Relaxed surfaces of CuSeBiO2Pb (P4/nmm)

Miller indices refer to the conventional cell with roughly a = 3.9 Å, c = 14.0 Å. A slab's termination, or an adsorbate's site, needn't be the most stable one. Unless it was free, the lattice is the bulk crystal's, which may come from another functional.

A (001) slab (2 Bi, 2 Cu, 4 O, 2 Pb and 2 Se atoms), relaxed in r2SCAN+rVV10:
12
Lattice="3.9276 0 0 0 3.9276 0 0 0 25.7565" pbc="T T F"
Pb 0.982 0.982 7.22
O 2.946 0.982 8.423
O 0.982 2.946 8.423
Bi 2.946 2.946 9.677
Se 0.982 0.982 11.336
Cu 2.946 0.982 12.878
Cu 0.982 2.946 12.878
Se 2.946 2.946 14.42
Bi 0.982 0.982 16.079
O 2.946 0.982 17.333
O 0.982 2.946 17.333
Pb 2.946 2.946 18.536
